Relaxed crystal structures

CaEu2As4 (Fdd2), relaxed in r2SCAN+rVV10:
{"group": "Fdd2", "cell": {"a": 14.431, "b": 17.142, "c": 5.7}, "sites": [["Ca", "8a", 0, 0, 0], ["Eu", "16b", 0.0034, 0.1661, 0.4638], ["As", "16b", 0.0846, 0.3324, 0.461], ["As", "16b", 0.0897, 0.4959, 0.0045]]}

Sr2CaAs4 (Fdd2), relaxed in r2SCAN+rVV10:
{"group": "Fdd2", "cell": {"a": 14.777, "b": 17.69, "c": 5.794}, "sites": [["Ca", "8a", 0, 0, 0], ["Sr", "16b", 0.0021, 0.168, 0.4651], ["As", "16b", 0.0906, 0.331, 0.4628], ["As", "16b", 0.0849, 0.4975, -0.0008]]}

Ba2CaAs4 (Fdd2), relaxed in r2SCAN+rVV10:
{"group": "Fdd2", "cell": {"a": 15.368, "b": 18.907, "c": 5.857}, "sites": [["Ca", "8a", 0, 0, 0], ["Ba", "16b", 0.0002, 0.1673, 0.472], ["As", "16b", 0.0993, 0.326, 0.4619], ["As", "16b", 0.0809, 0.4983, -0.0008]]}

Sr6As7N (P1), relaxed in r2SCAN+rVV10:
{"group": "P1", "cell": {"a": 7.735, "b": 9.297, "c": 5.938, "alpha": 74.46, "beta": 70.21, "gamma": 81.82}, "sites": [["Sr", "1a", 0, 0, 0], ["Sr", "1a", 0.5021, 0.5272, 0.6816], ["Sr", "1a", 0.014, 0.3154, 0.26], ["Sr", "1a", 0.9817, 0.6645, 0.6036], ["Sr", "1a", 0.4995, 0.1712, 0.271], ["Sr", "1a", 0.4667, 0.8538, 0.0132], ["As", "1a", 0.1464, 0.6502, 0.0395], ["As", "1a", 0.8244, 0.3358, 0.8424], ["As", "1a", 0.6485, 0.8462, 0.4347], ["As", "1a", 0.1512, -0.0197, 0.4436], ["As", "1a", 0.7938, 0.0172, 0.5735], ["As", "1a", 0.6772, 0.5155, 0.1083], ["As", "1a", 0.3338, 0.4962, 0.2838], ["N", "1a", 0.2552, 0.0913, 0.1211]]}

Ca3VAs3 (Pnma), relaxed in r2SCAN+rVV10:
{"group": "Pnma", "cell": {"a": 11.959, "b": 4.271, "c": 13.264}, "sites": [["Ca", "4c", 0.2739, 0.25, 0.2845], ["Ca", "4c", 0.5686, 0.25, 0.3963], ["Ca", "4c", 0.3498, 0.25, 0.9956], ["V", "4c", 0.55, 0.25, 0.7981], ["As", "4c", 0.6031, 0.25, 0.6161], ["As", "4c", 0.743, 0.25, 0.8747], ["As", "4c", 0.0378, 0.25, 0.3502]]}

CaGa2AlAs3 (R3m), relaxed in r2SCAN+rVV10:
{"group": "R3m", "cell": {"a": 3.977, "c": 34.736}, "sites": [["Ca", "3a", 0, 0, 0], ["As", "3a", 0, 0, 0.386], ["Ga", "3a", 0, 0, 0.7499], ["Ga", "3a", 0, 0, 0.82], ["As", "3a", 0, 0, 0.1783], ["Al", "3a", 0, 0, 0.2477], ["As", "3a", 0, 0, 0.6091]]}

CaYGa2As3 (P3m1), relaxed in r2SCAN+rVV10:
{"group": "P3m1", "cell": {"a": 4.025, "c": 11.674}, "sites": [["Ca", "1a", 0, 0, 0], ["As", "1b", "1/3", "2/3", 0.1711], ["Ga", "1c", "2/3", "1/3", 0.2529], ["Ga", "1c", "2/3", "1/3", 0.4609], ["As", "1a", 0, 0, 0.5508], ["Y", "1b", "1/3", "2/3", 0.7155], ["As", "1c", "2/3", "1/3", 0.8499]]}

SrYGa2As3 (P3m1), relaxed in r2SCAN:
{"group": "P3m1", "cell": {"a": 4.092, "c": 11.973}, "sites": [["Sr", "1a", 0, 0, 0], ["As", "1b", "1/3", "2/3", 0.1803], ["Ga", "1c", "2/3", "1/3", 0.2578], ["Ga", "1c", "2/3", "1/3", 0.4616], ["As", "1a", 0, 0, 0.5479], ["Y", "1b", "1/3", "2/3", 0.7084], ["As", "1c", "2/3", "1/3", 0.8372]]}

SrLaIn2As3 (P3m1), relaxed in r2SCAN:
{"group": "P3m1", "cell": {"a": 4.313, "c": 12.65}, "sites": [["Sr", "1a", 0, 0, 0], ["As", "1b", "1/3", "2/3", 0.162], ["In", "1c", "2/3", "1/3", 0.249], ["In", "1c", "2/3", "1/3", 0.47], ["As", "1a", 0, 0, 0.5642], ["La", "1b", "1/3", "2/3", 0.7206], ["As", "1c", "2/3", "1/3", 0.8498]]}

SrLaIn2As3 (P3m1), relaxed in r2SCAN+rVV10:
{"group": "P3m1", "cell": {"a": 4.295, "c": 12.584}, "sites": [["Sr", "1a", 0, 0, 0], ["As", "1b", "1/3", "2/3", 0.1612], ["In", "1c", "2/3", "1/3", 0.2484], ["In", "1c", "2/3", "1/3", 0.4695], ["As", "1a", 0, 0, 0.5642], ["La", "1b", "1/3", "2/3", 0.7199], ["As", "1c", "2/3", "1/3", 0.8496]]}

SrLaIn2As3 (P63mc), relaxed in r2SCAN+rVV10:
{"group": "P6_3mc", "cell": {"a": 4.288, "c": 25.222}, "sites": [["Sr", "2b", "1/3", "2/3", 0], ["As", "2b", "1/3", "2/3", 0.5804], ["In", "2a", 0, 0, 0.1242], ["In", "2a", 0, 0, 0.2347], ["As", "2b", "1/3", "2/3", 0.7821], ["La", "2b", "1/3", "2/3", 0.36], ["As", "2a", 0, 0, 0.4249]]}

Sr2LaIn5As6 (P3m1), relaxed in r2SCAN+rVV10:
{"group": "P3m1", "cell": {"a": 4.272, "c": 25.199}, "sites": [["Sr", "1a", 0, 0, 0], ["As", "1b", "1/3", "2/3", 0.0803], ["In", "1c", "2/3", "1/3", 0.1246], ["In", "1c", "2/3", "1/3", 0.2352], ["As", "1b", "1/3", "2/3", 0.2826], ["Sr", "1a", 0, 0, 0.3577], ["As", "1c", "2/3", "1/3", 0.438], ["In", "1b", "1/3", "2/3", 0.4822], ["As", "1b", "1/3", "2/3", 0.5853], ["In", "1c", "2/3", "1/3", 0.6227], ["In", "1c", "2/3", "1/3", 0.7335], ["As", "1a", 0, 0, 0.7811], ["La", "1b", "1/3", "2/3", 0.8594], ["As", "1c", "2/3", "1/3", 0.9244]]}

SrCaLaIn5As6 (P3m1), relaxed in r2SCAN+rVV10:
{"group": "P3m1", "cell": {"a": 4.248, "c": 24.938}, "sites": [["Ca", "1a", 0, 0, 0], ["As", "1b", "1/3", "2/3", 0.0744], ["In", "1c", "2/3", "1/3", 0.1202], ["In", "1c", "2/3", "1/3", 0.2319], ["As", "1b", "1/3", "2/3", 0.2802], ["Sr", "1a", 0, 0, 0.3563], ["As", "1c", "2/3", "1/3", 0.4381], ["In", "1b", "1/3", "2/3", 0.4829], ["As", "1b", "1/3", "2/3", 0.5871], ["In", "1c", "2/3", "1/3", 0.6254], ["In", "1c", "2/3", "1/3", 0.7373], ["As", "1a", 0, 0, 0.7859], ["La", "1b", "1/3", "2/3", 0.8653], ["As", "1c", "2/3", "1/3", 0.9314]]}

CaNdIn2As3 (P3m1), relaxed in r2SCAN:
{"group": "P3m1", "cell": {"a": 4.227, "c": 12.35}, "sites": [["Ca", "1a", 0, 0, 0], ["As", "1b", "1/3", "2/3", 0.1544], ["In", "1c", "2/3", "1/3", 0.2473], ["In", "1c", "2/3", "1/3", 0.4739], ["As", "1a", 0, 0, 0.5738], ["Nd", "1b", "1/3", "2/3", 0.7308], ["As", "1c", "2/3", "1/3", 0.8612]]}

Ba2LaIn5As6 (P3m1), relaxed in r2SCAN:
{"group": "P3m1", "cell": {"a": 4.343, "c": 25.83}, "sites": [["Ba", "1a", 0, 0, 0], ["As", "1b", "1/3", "2/3", 0.0854], ["In", "1c", "2/3", "1/3", 0.1273], ["In", "1c", "2/3", "1/3", 0.2357], ["As", "1b", "1/3", "2/3", 0.2805], ["Ba", "1a", 0, 0, 0.3607], ["As", "1c", "2/3", "1/3", 0.4465], ["In", "1b", "1/3", "2/3", 0.4881], ["As", "1b", "1/3", "2/3", 0.5893], ["In", "1c", "2/3", "1/3", 0.6245], ["In", "1c", "2/3", "1/3", 0.7333], ["As", "1a", 0, 0, 0.7792], ["La", "1b", "1/3", "2/3", 0.8551], ["As", "1c", "2/3", "1/3", 0.9179]]}

BaSrLaIn5As6 (P3m1), relaxed in r2SCAN+rVV10:
{"group": "P3m1", "cell": {"a": 4.291, "c": 25.476}, "sites": [["Ba", "1a", 0, 0, 0], ["As", "1b", "1/3", "2/3", 0.0861], ["In", "1c", "2/3", "1/3", 0.1289], ["In", "1c", "2/3", "1/3", 0.2381], ["As", "1b", "1/3", "2/3", 0.2847], ["Sr", "1a", 0, 0, 0.3587], ["As", "1c", "2/3", "1/3", 0.4379], ["In", "1b", "1/3", "2/3", 0.4812], ["As", "1b", "1/3", "2/3", 0.5832], ["In", "1c", "2/3", "1/3", 0.6196], ["In", "1c", "2/3", "1/3", 0.7292], ["As", "1a", 0, 0, 0.776], ["La", "1b", "1/3", "2/3", 0.8527], ["As", "1c", "2/3", "1/3", 0.9169]]}
